Relaxed point defects in La5AlSi2O13 (Pm)

Each is one defect in a periodic cell, named by the atoms that it adds and removes. Nearby atoms may have rearranged, and its site needn't be the most stable one. Unless it was free, the lattice is the bulk crystal's, which may come from another functional.

One O vacancy (Al4La20O51Si8, charge +1, atomic moments summing to 0.3 μB), loosely relaxed in r2SCAN:
83
Lattice="-4.8931 0 -8.4501 9.7314 -7.2515 0.001 -9.7314 -7.2515 -0.001" pbc="T T T"
Al -6.349 -10.811 -8.362
La 4.777 -7.204 -8.417
Al -6.272 -3.589 -8.359
O -4.96 -4.747 -8.149
O -5.455 -12.205 -7.788
O -5.476 -9.432 -7.707
O -5.571 -2.139 -7.643
O -7.848 -10.815 -7.44
O -7.735 -3.821 -7.422
O -8.444 -7.354 -7.17
O 1.388 -7.308 -7.239
La -11.163 -7.27 -6.558
O -0.771 -2.474 -6.572
La -3.678 -10.867 -6.545
O -0.451 -9.597 -6.464
La -1.38 -7.288 -6.544
La -3.654 -3.579 -6.45
O -10.134 -4.971 -6.318
O -0.333 -5.029 -6.317
O -5.824 -7.069 -5.953
La 2.39 -9.08 -5.827
La -7.237 -9.035 -5.796
O 3.874 -7.186 -5.825
La 2.266 -5.436 -5.818
La -7.587 -5.458 -5.678
O -3.255 -13.123 -5.648
O -3.362 -8.603 -5.619
O -3.213 -5.809 -5.593
Si -0.482 -3.638 -5.457
O -3.356 -1.406 -5.507
Si -0.481 -10.851 -5.418
Al -4.261 -7.155 -5.171
O -5.765 -3.745 -5.173
O -5.78 -10.942 -5.103
Al 5.458 -7.203 -5.12
O 0.932 -3.435 -4.656
O -1.812 -10.835 -4.493
O 0.903 -10.799 -4.547
O -1.728 -3.652 -4.419
O 1.464 -7.251 -4.316
O -8.214 -7.326 -4.194
O -10.918 -7.319 -4.062
O -1.219 -7.447 -4.031
Si -5.835 -10.932 -3.468
Si -5.796 -3.688 -3.534
O -4.28 -7.195 -3.417
O 5.492 -7.155 -3.373
Si 0.22 -7.278 -3.277
Si -9.519 -7.3 -3.219
O 3.133 -9.577 -3.121
La -2.518 -12.686 -2.995
O -6.624 -9.577 -3.011
La -2.722 -9.068 -2.991
La -2.531 -5.451 -2.98
O -6.705 -4.957 -3.042
O 2.988 -4.948 -2.977
La -2.648 -1.815 -2.977
O -4.311 -3.71 -2.875
O -4.338 -10.968 -2.825
O 0.077 -5.876 -2.442
O 0.186 -13.189 -2.309
O 0.444 -8.456 -2.174
La 3.383 -7.301 -2.182
La 0.92 -3.649 -2.155
O 0.212 -1.328 -2.208
La 1.065 -10.855 -2.054
La -6.361 -7.266 -2.138
O -1.656 -10.806 -1.642
O -1.699 -3.568 -1.626
O 7.479 -7.23 -1.218
O -2.255 -7.203 -1.134
O -4.445 -8.639 -0.917
O 5.257 -8.613 -0.905
O -4.611 -6.016 -0.768
O 5.193 -5.959 -0.807
Si 6.065 -7.279 -0.397
Si -3.685 -7.297 -0.344
O 2.376 -10.884 -0.154
La -5.028 -3.677 -0.16
La 4.776 -3.665 -0.188
O -7.448 -7.341 -0.087
O 2.361 -7.175 -0.099
La 0.032 -7.174 -0.017

O in place of one Si atom (Al4La20O53Si7, charge -2), loosely relaxed in r2SCAN:
84
Lattice="-4.8931 0 -8.4501 9.7314 -7.2515 0.001 -9.7314 -7.2515 -0.001" pbc="T T T"
La -4.851 -14.448 -8.401
Al -6.359 -10.795 -8.363
La -4.973 -7.261 -8.441
Al -6.325 -3.58 -8.347
O -5.597 -12.261 -7.772
O -5.43 -5.002 -7.843
O -5.394 -2.218 -7.753
O -5.452 -9.472 -7.673
O -7.863 -10.795 -7.475
O -7.8 -3.55 -7.428
O -8.083 -7.341 -7.344
O 1.307 -7.263 -7.178
La -11.094 -7.289 -6.692
O -9.943 -5.319 -6.747
La -1.402 -7.193 -6.604
La -3.672 -11.007 -6.479
La -3.725 -3.672 -6.48
O -0.422 -4.94 -6.39
O -10.147 -9.554 -6.324
O -3.412 -13.455 -6.241
O -0.159 -9.378 -6.203
O 3.853 -7.261 -5.854
La -7.676 -5.426 -5.892
La 2.332 -5.419 -5.888
La -7.347 -9.059 -5.771
La 2.367 -9.051 -5.772
O -5.847 -7.208 -5.764
O -3.225 -8.603 -5.716
O -3.243 -5.858 -5.558
Si -0.407 -3.64 -5.39
O -3.378 -1.577 -5.408
Al -4.229 -7.255 -5.16
Al 5.47 -7.326 -5.203
O -5.88 -3.734 -5.167
O -5.731 -10.965 -5.012
O -0.394 -10.244 -5.045
O 0.911 -10.735 -4.559
O 1.012 -3.671 -4.584
O -2.641 -11.193 -4.419
O -1.672 -3.67 -4.39
O -8.333 -7.229 -4.291
O 1.571 -7.133 -4.22
O -1.114 -7.3 -4.108
O -11.031 -7.184 -4.079
O 5.488 -7.097 -3.466
Si -5.803 -3.642 -3.537
Si -5.844 -10.858 -3.382
O -4.167 -7.374 -3.421
La -2.493 -9.213 -3.294
Si -9.606 -7.226 -3.276
Si 0.27 -7.203 -3.252
O -6.739 -9.509 -3.105
O 3.141 -9.517 -3.129
O -4.28 -3.674 -2.987
La -2.599 -1.829 -3.011
La -2.539 -5.498 -2.941
O -6.688 -4.885 -2.946
La -2.608 -12.668 -2.784
O 3.038 -4.886 -2.828
O -4.451 -10.759 -2.554
O 0.103 -1.328 -2.362
O 0.164 -13.189 -2.266
La -6.303 -7.246 -2.28
O 0.101 -5.881 -2.306
O 0.437 -8.476 -2.243
La 3.388 -7.243 -2.163
La 1.088 -10.843 -2.016
La 0.994 -3.593 -2.029
O -1.512 -10.778 -1.66
O -1.671 -3.602 -1.619
O -2.216 -7.506 -1.337
O 7.46 -7.387 -1.114
O -4.229 -5.902 -1.005
O 5.104 -8.579 -0.794
O 5.263 -5.942 -0.83
O -4.724 -8.457 -0.707
Si -3.588 -7.32 -0.469
O -7.396 -7.278 -0.309
Si 6.029 -7.31 -0.343
O 2.353 -10.84 -0.119
O 2.278 -7.118 -0.12
La 4.599 -3.582 -0.142
O 2.29 -3.533 -0.088
La -5.043 -3.789 0

O in place of one Si atom (Al4La20O53Si7, charge -1, atomic moments summing to 0.9 μB), loosely relaxed in r2SCAN:
84
Lattice="-4.8931 0 -8.4501 9.7314 -7.2515 0.001 -9.7314 -7.2515 -0.001" pbc="T T T"
Al -6.359 -10.806 -8.358
La -14.544 -7.208 -8.416
Al -6.342 -3.565 -8.353
O -5.556 -12.265 -7.805
O -5.524 -5.018 -7.801
O -5.437 -9.484 -7.688
O -5.409 -2.22 -7.72
O -7.86 -10.816 -7.468
O -7.824 -3.494 -7.437
O -8.147 -7.373 -7.35
O 1.288 -7.308 -7.16
La -11.085 -7.25 -6.658
O -9.934 -5.264 -6.724
La -1.442 -7.161 -6.61
La -3.648 -10.99 -6.472
La -3.723 -3.665 -6.492
O -0.444 -4.928 -6.404
O -10.151 -9.547 -6.34
O -3.386 -13.417 -6.19
O -0.228 -9.487 -6.156
La -7.636 -5.45 -5.965
O 3.868 -7.248 -5.861
La 2.304 -5.431 -5.891
La -7.36 -9.069 -5.771
La 2.442 -9.041 -5.782
O -5.855 -7.223 -5.801
O -3.234 -8.607 -5.697
O -3.257 -5.857 -5.588
Si -0.425 -3.629 -5.401
O -3.391 -1.566 -5.402
Al -4.244 -7.252 -5.174
Al 5.481 -7.303 -5.19
O -5.886 -3.762 -5.146
O -5.734 -11 -5.046
O -0.319 -10.018 -4.883
O 0.812 -10.773 -4.567
O 0.998 -3.672 -4.597
O -2.43 -11.16 -4.443
O -1.694 -3.66 -4.404
O -8.318 -7.214 -4.304
O 1.556 -7.158 -4.239
O -1.132 -7.305 -4.107
O -11.016 -7.201 -4.067
O 5.496 -7.085 -3.452
Si -5.824 -3.653 -3.514
Si -5.831 -10.89 -3.417
O -4.188 -7.328 -3.433
Si -9.581 -7.22 -3.277
Si 0.262 -7.215 -3.259
La -2.55 -9.177 -3.222
O -6.705 -9.533 -3.122
O 3.107 -9.523 -3.147
La -2.533 -5.491 -2.954
La -2.604 -1.822 -3.015
O -6.713 -4.879 -2.9
O -4.305 -3.669 -2.941
La -2.562 -12.678 -2.784
O 3.038 -4.9 -2.846
O -4.407 -10.826 -2.643
O 0.164 -13.171 -2.276
O 0.413 -8.494 -2.254
La -6.316 -7.255 -2.279
O 0.109 -5.888 -2.314
O 0.162 -1.306 -2.339
La 3.385 -7.244 -2.164
La 1.004 -3.595 -2.055
La 1.081 -10.839 -1.94
O -1.535 -10.773 -1.652
O -1.669 -3.591 -1.624
O -2.205 -7.478 -1.333
O 7.46 -7.395 -1.098
O -4.263 -5.935 -0.995
O 5.092 -8.591 -0.788
O -4.657 -8.53 -0.813
O 5.259 -5.953 -0.805
Si -3.595 -7.347 -0.486
O -7.357 -7.266 -0.282
Si 6.024 -7.327 -0.331
La 4.594 -3.597 -0.157
O 2.365 -10.792 -0.09
O 2.276 -7.096 -0.123
La -5.048 -3.82 -0.061
O 2.282 -3.548 -0.105
La -0.074 -7.26 0.001

La in place of one O atom (Al4La21O51Si8, charge +5), loosely relaxed in r2SCAN:
84
Lattice="-4.8931 0 -8.4501 9.7314 -7.2515 0.001 -9.7314 -7.2515 -0.001" pbc="T T T"
La -4.802 -7.155 -8.35
Al -6.177 -10.874 -8.235
Al -6.282 -3.587 -8.236
La 4.263 -7.394 -8.097
O -5.053 -12.219 -7.979
O -5.511 -5.036 -7.655
O -5.399 -9.442 -7.522
O -7.799 -3.592 -7.359
O -5.419 -2.291 -7.407
O -7.664 -11.068 -7.33
O 1.647 -7.416 -7.191
O -8.444 -7.469 -7.101
La -1.352 -7.307 -6.609
O -3.114 -13.57 -6.433
O -10.096 -9.692 -6.356
O -0.583 -9.693 -6.376
La -3.603 -3.713 -6.432
La -3.607 -10.702 -6.329
O -0.306 -5.064 -6.283
O -3.326 -6.09 -6.199
O -9.992 -5.074 -6.215
La -10.703 -7.439 -5.969
La -7.303 -9.197 -5.76
La -7.387 -5.498 -5.839
O 3.97 -7.227 -5.724
La 2.213 -5.51 -5.59
La 2.495 -9.178 -5.534
Si -0.43 -10.952 -5.337
O -3.211 -8.68 -5.341
O -5.839 -7.313 -5.338
Si -0.422 -3.731 -5.34
O -3.176 -1.503 -5.317
Al 5.647 -7.246 -5.223
O -5.663 -11.154 -5.112
Al -4.11 -7.194 -5.129
O -5.705 -3.934 -4.897
O 0.969 -10.789 -4.496
O -1.78 -3.725 -4.455
O 0.952 -3.641 -4.456
O -1.751 -11.021 -4.388
O -8.274 -7.218 -4.221
O 1.571 -7.347 -4.059
O -1.141 -7.098 -4.07
O -10.739 -7.546 -3.593
Si -5.679 -11.025 -3.481
O 5.706 -6.933 -3.498
O -3.955 -6.934 -3.397
Si -5.763 -3.809 -3.269
O -6.545 -9.651 -3.201
Si 0.219 -7.172 -3.181
O 3.198 -9.623 -2.995
Si -9.292 -7.098 -2.956
La -2.789 -1.832 -2.959
La -2.516 -8.984 -2.875
O 3.108 -4.966 -2.903
O -4.211 -10.942 -2.81
La -2.404 -12.62 -2.679
La -6.045 -7.446 -2.724
La -2.272 -5.333 -2.741
O -6.69 -5.001 -2.618
O -4.283 -3.813 -2.566
O 0.201 -12.873 -2.313
O -0.014 -8.451 -2.186
La 3.49 -7.237 -2.163
O 0.248 -5.864 -2.192
La 0.971 -10.567 -2.105
La 1.192 -3.527 -1.976
O -8.654 -7.949 -1.681
O -1.567 -10.71 -1.499
O -1.395 -3.338 -1.517
O 7.453 -7.303 -1.171
O -4.339 -8.723 -1.023
O -2.457 -6.903 -0.959
O 5.25 -8.618 -0.854
O 5.191 -6.018 -0.656
O -5.206 -6.374 -0.405
Si -3.859 -7.355 -0.258
Si 6.068 -7.328 -0.294
La -7.624 -5.854 -0.275
O 2.363 -7.511 -0.199
La 4.767 -3.689 -0.086
O 2.417 -3.572 -0.061
O 2.406 -10.976 -0.034
La 4.804 -10.824 -0.035

Si in place of one O atom (Al4La20O51Si9, charge +2), loosely relaxed in r2SCAN:
84
Lattice="-4.8931 0 -8.4501 9.7314 -7.2515 0.001 -9.7314 -7.2515 -0.001" pbc="T T T"
Al -6.378 -10.937 -8.392
La -4.993 -7.394 -8.44
La 4.759 -7.24 -8.409
Al -6.121 -3.656 -8.335
O -4.64 -4.767 -8.233
O -5.545 -9.514 -7.786
O -5.463 -12.249 -7.693
O -5.464 -2.206 -7.603
O -7.892 -10.864 -7.525
O -7.59 -3.954 -7.415
O 1.448 -7.283 -7.238
O -8.55 -7.248 -7.162
La -3.674 -10.791 -6.559
O -0.843 -2.508 -6.592
O -0.339 -9.496 -6.483
La -11.19 -7.24 -6.547
La -1.364 -7.142 -6.534
O -10.186 -4.87 -6.336
O -3.407 -8.342 -6.168
La -3.626 -3.474 -6.155
O -0.206 -5.066 -6.13
O -5.856 -6.987 -6.045
La -7.291 -8.991 -5.946
La 2.36 -9.078 -5.846
O 3.894 -7.241 -5.784
La 2.319 -5.424 -5.816
O -3.264 -13.062 -5.597
La -7.647 -5.441 -5.588
Si -0.436 -3.606 -5.452
Si -0.502 -10.742 -5.438
O -3.266 -1.32 -5.39
O -3.255 -5.702 -5.314
Al -4.288 -7.13 -5.238
O -5.679 -10.536 -5.067
Al 5.468 -7.161 -5.074
O -5.841 -3.724 -5.149
O 1.017 -3.276 -4.768
O -1.88 -10.665 -4.577
O 0.849 -10.769 -4.515
O 1.442 -7.309 -4.3
O -1.581 -3.591 -4.301
O -1.277 -7.53 -4.077
O -8.142 -7.416 -4.129
O -10.847 -7.243 -4.088
Si -5.797 -10.903 -3.477
O -4.333 -7.458 -3.513
O 3.088 -5.054 -3.467
Si -5.796 -3.649 -3.512
Si 0.158 -7.318 -3.311
O 5.504 -7.1 -3.326
Si -9.481 -7.3 -3.199
La -2.465 -12.65 -3.106
O 3.132 -9.546 -3.077
La -2.559 -5.458 -2.972
O -6.662 -4.939 -2.996
O -4.266 -3.638 -2.96
La -2.583 -1.765 -2.869
O -4.313 -11.017 -2.792
La -2.688 -9.09 -2.846
O -6.639 -9.777 -2.643
O -0.028 -5.896 -2.532
La 0.818 -3.637 -2.418
O 0.301 -13.202 -2.282
La 3.383 -7.19 -2.328
O 0.326 -8.487 -2.17
O 0.088 -1.318 -2.188
La -6.368 -7.325 -2.139
La 1.105 -10.858 -2.044
O -1.579 -10.899 -1.676
O -1.663 -3.617 -1.568
O 7.435 -7.064 -1.22
O -2.281 -7.212 -1.084
O -4.48 -8.6 -0.869
O 5.342 -8.63 -0.906
O -4.595 -5.964 -0.881
O 4.977 -6.027 -0.679
Si 6.036 -7.237 -0.382
Si -3.738 -7.24 -0.337
La 4.748 -10.888 -0.15
O 2.182 -6.758 -0.153
La 4.662 -3.656 -0.207
O 2.408 -10.763 -0.136
O -7.466 -7.404 -0.066
Si 1.999 -5.044 -0.123

Si in place of one O atom (Al4La20O51Si9, charge +3, atomic moments summing to 0.5 μB), loosely relaxed in r2SCAN:
84
Lattice="-4.8931 0 -8.4501 9.7314 -7.2515 0.001 -9.7314 -7.2515 -0.001" pbc="T T T"
Al -6.383 -10.954 -8.389
La -4.999 -7.439 -8.429
La 4.775 -7.24 -8.411
Al -6.144 -3.646 -8.326
O -4.688 -4.798 -8.198
O -5.555 -9.538 -7.759
O -5.472 -12.267 -7.688
O -5.438 -2.223 -7.587
O -7.902 -10.877 -7.527
O -7.619 -3.931 -7.422
O -8.536 -7.27 -7.155
O 1.431 -7.276 -7.235
La -3.679 -10.811 -6.554
La -11.179 -7.227 -6.567
O -0.885 -2.517 -6.623
O -0.324 -9.505 -6.47
La -1.321 -7.209 -6.511
O -10.186 -4.869 -6.339
O -3.392 -8.334 -6.188
O -0.269 -5.063 -6.207
La -3.654 -3.423 -6.095
O -5.847 -6.998 -6.043
La -7.27 -9.013 -5.933
La 2.344 -9.085 -5.843
O 3.892 -7.245 -5.763
La 2.325 -5.435 -5.806
O -3.255 -13.059 -5.603
La -7.646 -5.439 -5.608
Si -0.464 -3.616 -5.492
Si -0.499 -10.753 -5.426
O -3.221 -5.686 -5.378
O -3.261 -1.309 -5.373
Al -4.265 -7.109 -5.257
O -5.712 -10.625 -5.057
Al 5.473 -7.145 -5.073
O -5.845 -3.728 -5.149
O 0.999 -3.32 -4.804
O -1.879 -10.664 -4.57
O 0.856 -10.786 -4.509
O 1.449 -7.304 -4.308
O -1.556 -3.58 -4.29
O -1.255 -7.505 -4.067
O -8.14 -7.421 -4.129
O -10.85 -7.237 -4.102
Si -5.81 -10.927 -3.453
O -4.302 -7.42 -3.526
Si -5.788 -3.661 -3.512
O 3.047 -5.059 -3.351
Si 0.183 -7.302 -3.298
O 5.511 -7.097 -3.326
Si -9.485 -7.288 -3.214
La -2.458 -12.65 -3.09
O 3.144 -9.556 -3.073
La -2.547 -5.468 -2.972
O -6.647 -4.945 -2.986
O -4.24 -3.634 -3.011
O -4.316 -11.008 -2.787
La -2.695 -9.076 -2.849
La -2.576 -1.742 -2.848
O -6.656 -9.782 -2.643
O 0.009 -5.881 -2.513
La 0.775 -3.59 -2.476
O 0.289 -13.2 -2.285
La 3.433 -7.243 -2.338
O 0.362 -8.474 -2.161
O 0.067 -1.313 -2.209
La -6.347 -7.321 -2.142
La 1.1 -10.867 -2.042
O -1.583 -10.886 -1.672
O -1.643 -3.608 -1.569
O 7.439 -7.075 -1.206
O -2.265 -7.213 -1.082
O -4.456 -8.601 -0.882
O 5.311 -8.615 -0.909
O -4.586 -5.969 -0.872
O 4.981 -6.017 -0.695
Si 6.03 -7.229 -0.382
Si -3.721 -7.242 -0.33
La 4.729 -10.898 -0.155
O 2.172 -6.641 -0.167
La 4.708 -3.647 -0.235
O 2.4 -10.761 -0.13
O -7.458 -7.371 -0.083
Si 1.881 -5.006 -0.099

Si in place of one O atom (Al4La20O51Si9, charge +1, atomic moments summing to 0.4 μB), loosely relaxed in r2SCAN:
84
Lattice="-4.8931 0 -8.4501 9.7314 -7.2515 0.001 -9.7314 -7.2515 -0.001" pbc="T T T"
Al -6.397 -10.94 -8.392
La -5.016 -7.384 -8.442
La 4.764 -7.243 -8.402
Al -6.117 -3.683 -8.329
O -4.66 -4.825 -8.226
O -5.557 -9.52 -7.787
O -5.472 -12.256 -7.707
O -5.504 -2.208 -7.607
O -7.908 -10.869 -7.521
O -7.593 -3.985 -7.418
O 1.473 -7.292 -7.235
O -8.541 -7.239 -7.169
La -3.677 -10.789 -6.569
La -11.19 -7.235 -6.553
La -1.392 -7.104 -6.56
O -0.338 -9.5 -6.494
O -0.794 -2.491 -6.544
O -10.188 -4.877 -6.329
La -3.591 -3.461 -6.226
O -3.412 -8.361 -6.137
O -0.196 -5.071 -6.073
La -7.319 -9.009 -5.954
O -5.866 -7.005 -6.02
La 2.376 -9.083 -5.842
O 3.9 -7.234 -5.787
La 2.313 -5.419 -5.819
O -3.267 -13.046 -5.572
La -7.634 -5.437 -5.579
Si -0.497 -10.74 -5.444
Si -0.417 -3.602 -5.41
O -3.263 -1.302 -5.432
O -3.256 -5.708 -5.319
Al -4.289 -7.135 -5.229
O -5.678 -10.551 -5.1
Al 5.47 -7.157 -5.07
O -5.816 -3.719 -5.15
O 1.03 -3.279 -4.714
O -1.868 -10.663 -4.574
O 0.856 -10.764 -4.522
O 1.447 -7.313 -4.294
O -1.598 -3.583 -4.296
O -1.282 -7.513 -4.091
O -8.153 -7.409 -4.135
O -10.856 -7.261 -4.088
Si -5.784 -10.902 -3.507
O -4.331 -7.449 -3.502
O 3.109 -5.056 -3.482
Si -5.793 -3.645 -3.513
Si 0.152 -7.314 -3.32
O 5.514 -7.117 -3.323
Si -9.488 -7.293 -3.203
La -2.465 -12.652 -3.1
O 3.133 -9.54 -3.079
La -2.554 -5.457 -2.986
O -6.667 -4.937 -3.01
O -4.276 -3.643 -2.923
La -2.582 -1.778 -2.869
O -4.304 -11.017 -2.819
La -2.685 -9.088 -2.847
O -6.619 -9.761 -2.695
O -0.02 -5.893 -2.537
O 0.275 -13.18 -2.31
La 3.38 -7.158 -2.305
La 0.867 -3.626 -2.334
O 0.281 -8.5 -2.192
O 0.109 -1.299 -2.176
La -6.369 -7.324 -2.137
La 1.097 -10.847 -2.048
O -1.584 -10.899 -1.678
O -1.652 -3.62 -1.566
O 7.452 -7.073 -1.222
O -2.3 -7.219 -1.104
O 5.396 -8.665 -0.901
O -4.516 -8.582 -0.863
O -4.595 -5.951 -0.885
O 4.988 -6.068 -0.672
Si 6.058 -7.258 -0.376
Si -3.75 -7.234 -0.343
La 4.75 -10.895 -0.15
O 2.129 -6.846 -0.175
La 4.561 -3.655 -0.198
O 2.407 -10.745 -0.146
O -7.465 -7.242 -0.071
Si 2.056 -5.07 -0.107
